Relaxed structures from a DFT study of interstitial Mg at the 30° Shockley partial in Si (Fd-3m)

They can include metastable forms and reference structures, such as a clean host or a free molecule. Learned potentials proposed many of the starting structures, and made any amorphous part.

The defect in the dipole's cell (MgSi576, charge +1, net moment 1 μB), relaxed in r2SCAN:
577
Lattice="20.5541 -18.8822 0.9265 19.5229 18.8822 -0.7957 0 0 15.3992" pbc="T T T"
Si 11.993 9.03 -0.318
Si 27.566 9.824 -0.266
Si 16.499 5.889 -0.151
Si 25.379 6.671 -0.176
Si 25.362 9.02 -0.185
Si 14.233 9.81 -0.203
Si 14.261 12.178 -0.181
Si 16.549 3.533 -0.085
Si 23.221 3.531 -0.071
Si 23.17 5.883 -0.125
Si 18.724 6.668 -0.123
Si 18.707 9.024 -0.138
Si 20.93 9.806 -0.134
Si 20.941 12.163 -0.106
Si 23.16 12.949 -0.132
Si 16.503 12.951 -0.115
Si 23.196 15.305 -0.066
Si 21.014 2.74 -0.046
Si 16.564 15.31 -0.04
Si 18.806 16.105 -0.017
Si 12.379 -0.411 0.14
Si 18.912 -0.399 0.082
Si 14.55 0.389 0.067
Si 21.116 0.386 0.062
Si 12.422 -2.779 0.265
Si 25.753 -2.755 0.254
Si 28.086 -6.661 0.403
Si 10.289 -6.036 0.435
Si 10.284 -3.727 0.436
Si 30.33 -3.45 0.449
Si 30.323 -5.842 0.504
Si 8.049 -6.726 0.555
Si 5.879 -2.772 0.67
Si 32.598 -2.731 0.828
Si 5.954 -0.392 0.848
Si 3.79 0.41 0.939
Si 39.556 -0.41 1.067
Si 37.366 0.398 1.12
Si 4.066 2.764 1.162
Si 6.334 3.531 1.243
Si 32.833 -0.397 1.298
Si 6.378 5.895 1.318
Si 33.129 3.61 1.43
Si 33.137 5.95 1.479
Si 8.627 6.648 1.518
Si 28.697 6.717 1.612
Si 28.689 9.057 1.63
Si 10.876 9.84 1.579
Si 9.186 -0.624 1.716
Si 10.95 2.695 1.68
Si 30.919 2.88 1.68
Si 13.136 5.88 1.68
Si 26.502 5.895 1.735
Si 15.358 9.03 1.736
Si 24.253 9.799 1.75
Si 13.173 3.517 1.761
Si 26.543 3.541 1.791
Si 19.841 5.881 1.81
Si 15.366 6.668 1.758
Si 22.057 6.665 1.8
Si 22.037 9.017 1.787
Si 17.59 9.809 1.783
Si 24.255 12.148 1.775
Si 17.61 12.168 1.812
Si 19.839 12.952 1.829
Si 24.467 0.39 1.95
Si 17.677 2.744 1.863
Si 24.344 2.743 1.852
Si 19.894 3.527 1.868
Si 19.891 15.309 1.901
Si 22.116 16.106 1.883
Si 15.595 -0.4 2.041
Si 22.263 -0.403 1.981
Si 28.845 -0.383 1.953
Si 11.246 0.368 2.037
Si 17.799 0.391 2.003
Si 17.968 -16.116 2.096
Si 20.194 -15.319 2.077
Si 20.242 -12.962 2.15
Si 20.174 -3.537 2.113
Si 15.724 -2.754 2.128
Si 22.392 -2.755 2.119
Si 15.827 -12.157 2.203
Si 22.472 -12.178 2.167
Si 15.822 -9.808 2.229
Si 22.487 -9.818 2.196
Si 18.039 -9.027 2.192
Si 24.72 -9.04 2.244
Si 18.014 -6.674 2.179
Si 24.708 -6.677 2.223
Si 13.57 -5.906 2.242
Si 20.231 -5.891 2.169
Si 13.526 -3.553 2.191
Si 26.901 -3.527 2.221
Si 11.388 -9.064 2.348
Si 26.941 -5.891 2.301
Si 9.17 -2.884 2.327
Si 29.131 -2.712 2.306
Si 29.201 -9.851 2.402
Si 11.375 -6.726 2.37
Si 30.91 0.606 2.386
Si 31.452 -6.659 2.464
Si 6.942 -5.956 2.498
Si 6.962 -3.617 2.545
Si 33.701 -5.907 2.661
Si 33.752 -3.542 2.741
Si 7.257 0.366 2.697
Si 36.019 -2.776 2.818
Si 2.722 -0.407 2.858
Si 0.533 0.399 2.909
Si 36.293 -0.422 3.036
Si 34.132 0.399 3.151
Si 7.478 2.707 3.151
Si 34.204 2.776 3.314
Si 32.03 6.716 3.424
Si 9.748 3.434 3.536
Si 9.753 5.826 3.477
Si 29.791 6.024 3.543
Si 11.993 9.03 3.533
Si 29.773 3.713 3.567
Si 11.988 6.649 3.578
Si 14.232 9.814 3.649
Si 27.58 9.812 3.582
Si 14.316 2.737 3.728
Si 27.64 2.767 3.722
Si 16.493 5.884 3.7
Si 23.18 5.883 3.722
Si 18.72 6.666 3.727
Si 25.39 6.673 3.67
Si 18.706 9.023 3.711
Si 25.368 9.024 3.663
Si 20.93 9.807 3.715
Si 14.256 12.183 3.674
Si 20.947 12.164 3.742
Si 16.498 12.953 3.74
Si 23.169 12.951 3.716
Si 27.698 0.404 3.849
Si 21.023 2.741 3.801
Si 16.542 3.527 3.767
Si 23.231 3.529 3.776
Si 16.555 15.312 3.818
Si 23.217 15.309 3.779
Si 18.794 16.105 3.839
Si 18.95 -0.397 3.92
Si 25.525 -0.403 3.915
Si 14.438 0.387 3.948
Si 21.153 0.389 3.901
Si 21.279 -16.115 3.995
Si 16.891 -15.31 4.045
Si 23.521 -15.321 4.02
Si 19.054 -2.75 4.027
Si 12.225 -0.428 4.046
Si 16.921 -12.955 4.111
Si 23.577 -12.962 4.095
Si 19.141 -12.17 4.084
Si 19.146 -9.814 4.113
Si 21.37 -9.033 4.118
Si 21.349 -6.677 4.103
Si 16.902 -5.892 4.105
Si 23.575 -5.899 4.132
Si 16.846 -3.54 4.052
Si 23.521 -3.543 4.066
Si 12.415 -2.774 4.122
Si 25.742 -2.749 4.108
Si 25.819 -12.187 4.16
Si 12.509 -9.834 4.243
Si 25.844 -9.82 4.183
Si 14.714 -9.029 4.163
Si 14.692 -6.68 4.155
Si 28.084 -9.04 4.299
Si 28.092 -6.66 4.253
Si 10.245 -5.914 4.292
Si 10.225 -3.553 4.299
Si 30.348 -3.454 4.295
Si 8.046 -6.724 4.405
Si 30.331 -5.843 4.351
Si 5.92 -2.792 4.513
Si 6.134 -0.43 4.636
Si 32.632 -2.739 4.662
Si 3.926 0.392 4.744
Si 30.931 0.615 4.834
Si 32.993 -0.409 5.041
Si 39.502 -0.409 4.953
Si 37.31 0.397 5.017
Si 4.085 2.756 5.002
Si 6.348 3.52 5.076
Si 6.386 5.889 5.16
Si 33.137 3.621 5.259
Si 33.143 5.957 5.327
Si 30.935 2.883 5.395
Si 8.632 6.646 5.363
Si 10.875 9.842 5.43
Si 10.922 2.681 5.545
Si 13.127 5.87 5.533
Si 28.692 6.727 5.502
Si 28.687 9.063 5.501
Si 13.158 3.502 5.616
Si 26.532 3.55 5.645
Si 26.497 5.902 5.594
Si 15.36 6.661 5.609
Si 22.06 6.664 5.646
Si 15.356 9.025 5.585
Si 22.037 9.016 5.635
Si 17.59 9.805 5.632
Si 24.252 9.797 5.598
Si 24.251 12.145 5.628
Si 28.965 -0.368 5.718
Si 17.682 2.745 5.708
Si 24.337 2.745 5.712
Si 19.897 3.528 5.715
Si 19.843 5.882 5.657
Si 17.613 12.164 5.659
Si 19.843 12.951 5.676
Si 19.898 15.309 5.744
Si 22.126 16.107 5.724
Si 15.629 -0.401 5.846
Si 17.824 0.393 5.825
Si 24.438 0.392 5.833
Si 20.187 -15.317 5.934
Si 22.242 -0.404 5.855
Si 17.96 -16.116 5.955
Si 20.238 -12.96 6.003
Si 15.83 -12.151 6.05
Si 22.468 -12.173 6.02
Si 22.487 -9.814 6.047
Si 18.04 -9.024 6.043
Si 18.013 -6.672 6.033
Si 20.23 -5.891 6.022
Si 13.533 -3.556 6.04
Si 20.172 -3.537 5.965
Si 15.729 -2.754 5.969
Si 22.388 -2.755 5.972
Si 11.09 0.349 5.986
Si 15.824 -9.804 6.079
Si 24.721 -9.035 6.095
Si 24.713 -6.672 6.072
Si 13.576 -5.908 6.084
Si 26.947 -5.882 6.148
Si 26.913 -3.515 6.067
Si 29.15 -2.699 6.142
Si 11.388 -9.066 6.172
Si 11.379 -6.73 6.17
Si 29.202 -9.853 6.251
Si 31.447 -6.658 6.318
Si 9.144 -2.874 6.305
Si 6.937 -5.959 6.353
Si 6.944 -3.622 6.424
Si 33.694 -5.901 6.52
Si 33.738 -3.534 6.604
Si 7.093 0.395 6.65
Si 36.001 -2.768 6.676
Si 2.78 -0.405 6.656
Si 0.587 0.398 6.721
Si 36.176 -0.406 6.929
Si 9.143 -0.621 6.96
Si 33.978 0.42 7.038
Si 7.449 2.725 7.021
Si 34.168 2.782 7.164
Si 9.746 5.831 7.331
Si 32.03 6.723 7.272
Si 9.733 3.443 7.392
Si 29.837 3.575 7.38
Si 29.826 5.928 7.385
Si 11.984 6.65 7.429
Si 11.993 9.03 7.381
Si 27.566 9.825 7.433
Si 16.499 5.889 7.548
Si 25.379 6.673 7.522
Si 25.362 9.022 7.514
Si 14.233 9.81 7.498
Si 14.261 12.177 7.52
Si 27.822 0.419 7.642
Si 14.33 2.737 7.574
Si 27.656 2.767 7.559
Si 16.55 3.533 7.614
Si 23.22 3.531 7.628
Si 23.17 5.883 7.574
Si 18.725 6.667 7.576
Si 18.708 9.024 7.561
Si 20.931 9.806 7.565
Si 20.941 12.162 7.594
Si 23.161 12.948 7.568
Si 16.503 12.951 7.585
Si 23.197 15.304 7.634
Si 25.617 -0.399 7.737
Si 21.014 2.74 7.653
Si 16.563 15.31 7.659
Si 18.805 16.105 7.683
Si 21.292 -16.116 7.839
Si 12.379 -0.411 7.84
Si 18.912 -0.398 7.781
Si 14.55 0.39 7.767
Si 21.116 0.387 7.761
Si 16.869 -15.315 7.898
Si 23.532 -15.323 7.861
Si 23.583 -12.964 7.938
Si 19.135 -12.172 7.936
Si 16.839 -3.537 7.904
Si 23.527 -3.538 7.914
Si 19.046 -2.751 7.878
Si 16.913 -12.958 7.962
Si 25.825 -12.193 8.005
Si 19.146 -9.815 7.963
Si 25.845 -9.824 8.03
Si 14.709 -9.03 8.014
Si 21.37 -9.032 7.968
Si 14.682 -6.681 8.008
Si 21.353 -6.675 7.952
Si 16.893 -5.89 7.956
Si 23.579 -5.895 7.98
Si 12.422 -2.778 7.965
Si 25.752 -2.748 7.953
Si 12.495 -9.814 8.094
Si 28.083 -9.042 8.148
Si 28.087 -6.661 8.103
Si 10.289 -6.035 8.134
Si 10.284 -3.727 8.135
Si 30.33 -3.448 8.147
Si 30.323 -5.839 8.204
Si 8.049 -6.725 8.254
Si 5.88 -2.773 8.37
Si 32.601 -2.723 8.525
Si 5.955 -0.392 8.547
Si 3.791 0.41 8.639
Si 39.557 -0.409 8.768
Si 37.366 0.397 8.821
Si 4.066 2.764 8.862
Si 6.334 3.531 8.942
Si 32.84 -0.382 8.96
Si 6.378 5.895 9.018
Si 33.122 3.614 9.126
Si 33.138 5.952 9.175
Si 8.627 6.648 9.217
Si 30.909 2.895 9.334
Si 28.694 6.726 9.308
Si 28.687 9.063 9.332
Si 10.875 9.84 9.279
Si 9.186 -0.624 9.416
Si 10.95 2.695 9.379
Si 13.136 5.88 9.38
Si 26.501 5.902 9.436
Si 15.358 9.031 9.436
Si 24.253 9.799 9.45
Si 13.173 3.517 9.461
Si 26.537 3.549 9.483
Si 19.841 5.881 9.51
Si 15.367 6.668 9.458
Si 22.058 6.664 9.5
Si 22.038 9.017 9.487
Si 17.59 9.808 9.483
Si 24.255 12.148 9.475
Si 17.61 12.167 9.511
Si 19.839 12.952 9.528
Si 28.826 -0.384 9.635
Si 24.467 0.391 9.643
Si 17.678 2.744 9.563
Si 24.342 2.744 9.552
Si 19.895 3.527 9.568
Si 19.891 15.309 9.6
Si 22.116 16.106 9.582
Si 15.595 -0.4 9.741
Si 22.264 -0.402 9.679
Si 11.246 0.368 9.736
Si 17.8 0.391 9.703
Si 17.969 -16.116 9.794
Si 20.194 -15.319 9.777
Si 20.242 -12.962 9.849
Si 20.174 -3.536 9.812
Si 15.724 -2.753 9.827
Si 22.391 -2.754 9.817
Si 15.826 -12.154 9.902
Si 22.472 -12.178 9.866
Si 15.823 -9.806 9.928
Si 22.486 -9.819 9.896
Si 18.039 -9.025 9.891
Si 24.719 -9.04 9.943
Si 18.015 -6.672 9.878
Si 24.707 -6.679 9.921
Si 13.571 -5.905 9.941
Si 20.232 -5.89 9.869
Si 13.526 -3.552 9.891
Si 26.898 -3.528 9.918
Si 30.895 0.624 9.856
Si 11.388 -9.062 10.047
Si 26.938 -5.892 10
Si 9.17 -2.884 10.027
Si 29.123 -2.71 10.001
Si 29.2 -9.852 10.102
Si 11.376 -6.725 10.07
Si 31.451 -6.66 10.163
Si 6.943 -5.956 10.199
Si 6.962 -3.618 10.245
Si 33.699 -5.906 10.362
Si 33.745 -3.541 10.437
Si 7.257 0.366 10.396
Si 36.014 -2.776 10.517
Si 2.724 -0.407 10.557
Si 0.535 0.399 10.608
Si 36.286 -0.42 10.736
Si 34.12 0.387 10.826
Si 7.478 2.707 10.85
Si 34.202 2.766 11.001
Si 32.031 6.718 11.12
Si 9.748 3.434 11.236
Si 29.772 3.721 11.218
Si 9.753 5.825 11.176
Si 29.79 6.031 11.239
Si 11.993 9.03 11.232
Si 11.988 6.649 11.277
Si 14.231 9.814 11.349
Si 27.58 9.813 11.285
Si 14.316 2.737 11.427
Si 27.64 2.776 11.41
Si 16.493 5.884 11.399
Si 23.179 5.883 11.423
Si 18.72 6.666 11.427
Si 25.39 6.675 11.371
Si 18.707 9.023 11.41
Si 25.368 9.025 11.364
Si 20.93 9.807 11.415
Si 14.255 12.183 11.374
Si 20.947 12.164 11.442
Si 16.498 12.952 11.439
Si 23.169 12.951 11.416
Si 27.686 0.414 11.52
Si 21.023 2.741 11.502
Si 16.542 3.526 11.467
Si 23.231 3.529 11.477
Si 16.553 15.311 11.514
Si 23.217 15.308 11.479
Si 18.792 16.105 11.538
Si 18.951 -0.396 11.62
Si 25.518 -0.403 11.613
Si 14.438 0.387 11.648
Si 21.155 0.389 11.6
Si 21.279 -16.116 11.694
Si 16.888 -15.313 11.742
Si 23.521 -15.321 11.72
Si 19.054 -2.75 11.727
Si 12.225 -0.428 11.746
Si 16.92 -12.957 11.808
Si 23.577 -12.962 11.794
Si 19.14 -12.171 11.783
Si 19.146 -9.815 11.812
Si 21.37 -9.033 11.817
Si 21.348 -6.677 11.802
Si 16.902 -5.892 11.804
Si 23.574 -5.899 11.831
Si 16.846 -3.54 11.752
Si 23.519 -3.543 11.765
Si 12.415 -2.774 11.822
Si 25.739 -2.749 11.804
Si 25.819 -12.188 11.86
Si 12.51 -9.833 11.942
Si 25.843 -9.82 11.882
Si 14.714 -9.028 11.863
Si 14.692 -6.679 11.855
Si 28.083 -9.042 11.999
Si 28.089 -6.662 11.951
Si 10.245 -5.914 11.992
Si 30.328 -5.846 12.05
Si 10.225 -3.553 11.999
Si 30.338 -3.458 11.988
Si 8.046 -6.723 12.107
Si 5.92 -2.792 12.212
Si 6.134 -0.43 12.335
Si 30.92 0.611 12.306
Si 32.621 -2.743 12.361
Si 3.927 0.392 12.444
Si 32.968 -0.41 12.725
Si 39.503 -0.409 12.651
Si 37.312 0.398 12.709
Si 4.085 2.756 12.701
Si 6.348 3.52 12.776
Si 6.386 5.888 12.859
Si 30.939 2.88 13.042
Si 33.147 3.616 12.951
Si 33.143 5.954 13.02
Si 8.632 6.646 13.063
Si 10.875 9.841 13.129
Si 10.922 2.681 13.244
Si 13.126 5.87 13.233
Si 28.693 6.722 13.2
Si 28.689 9.061 13.204
Si 13.158 3.502 13.315
Si 26.535 3.549 13.339
Si 26.497 5.901 13.295
Si 15.36 6.661 13.308
Si 22.059 6.664 13.346
Si 15.356 9.025 13.284
Si 22.037 9.016 13.335
Si 17.59 9.804 13.332
Si 24.252 9.797 13.299
Si 24.25 12.146 13.329
Si 28.971 -0.383 13.377
Si 17.682 2.745 13.408
Si 24.339 2.745 13.413
Si 19.897 3.528 13.415
Si 19.843 5.882 13.358
Si 17.613 12.164 13.358
Si 19.843 12.951 13.375
Si 19.897 15.308 13.443
Si 22.125 16.107 13.423
Si 15.63 -0.401 13.546
Si 17.825 0.393 13.525
Si 24.438 0.391 13.532
Si 20.187 -15.318 13.634
Si 22.242 -0.404 13.556
Si 17.959 -16.117 13.651
Si 20.237 -12.961 13.702
Si 15.831 -12.154 13.747
Si 22.467 -12.173 13.719
Si 22.486 -9.814 13.746
Si 18.04 -9.025 13.742
Si 18.012 -6.673 13.732
Si 20.23 -5.892 13.721
Si 13.533 -3.556 13.74
Si 20.171 -3.538 13.665
Si 15.73 -2.754 13.669
Si 22.388 -2.756 13.671
Si 11.09 0.349 13.686
Si 15.824 -9.805 13.778
Si 24.72 -9.035 13.794
Si 24.712 -6.672 13.771
Si 13.576 -5.908 13.784
Si 26.947 -5.884 13.846
Si 26.909 -3.516 13.761
Si 29.149 -2.708 13.842
Si 11.389 -9.067 13.872
Si 11.379 -6.73 13.871
Si 29.202 -9.853 13.95
Si 31.447 -6.658 14.017
Si 9.144 -2.874 14.005
Si 6.936 -5.959 14.054
Si 6.944 -3.622 14.124
Si 33.693 -5.9 14.219
Si 33.737 -3.53 14.3
Si 7.093 0.395 14.35
Si 36.001 -2.772 14.375
Si 2.78 -0.405 14.355
Si 0.587 0.399 14.42
Si 36.186 -0.411 14.622
Si 9.143 -0.621 14.66
Si 33.97 0.407 14.741
Si 7.449 2.725 14.72
Si 34.163 2.775 14.864
Si 9.746 5.831 15.03
Si 32.04 6.722 14.97
Mg 30.891 0.779 15.052
Si 9.733 3.443 15.092
Si 29.843 3.562 15.085
Si 29.837 5.931 15.084
Si 11.984 6.65 15.128
Si 27.824 0.404 15.337
Si 14.33 2.737 15.274
Si 27.654 2.758 15.256
Si 25.605 -0.408 15.439
Si 21.292 -16.116 15.538
Si 16.869 -15.32 15.597
Si 23.532 -15.323 15.561
Si 23.582 -12.964 15.638
Si 19.134 -12.175 15.635
Si 16.839 -3.537 15.604
Si 23.525 -3.539 15.614
Si 19.046 -2.751 15.578
Si 16.91 -12.961 15.661
Si 25.825 -12.193 15.704
Si 19.145 -9.817 15.663
Si 25.845 -9.824 15.729
Si 14.71 -9.032 15.713
Si 21.37 -9.034 15.668
Si 14.682 -6.682 15.707
Si 21.352 -6.676 15.652
Si 16.893 -5.891 15.656
Si 23.579 -5.896 15.68
Si 12.495 -9.814 15.793
Si 28.083 -9.042 15.847
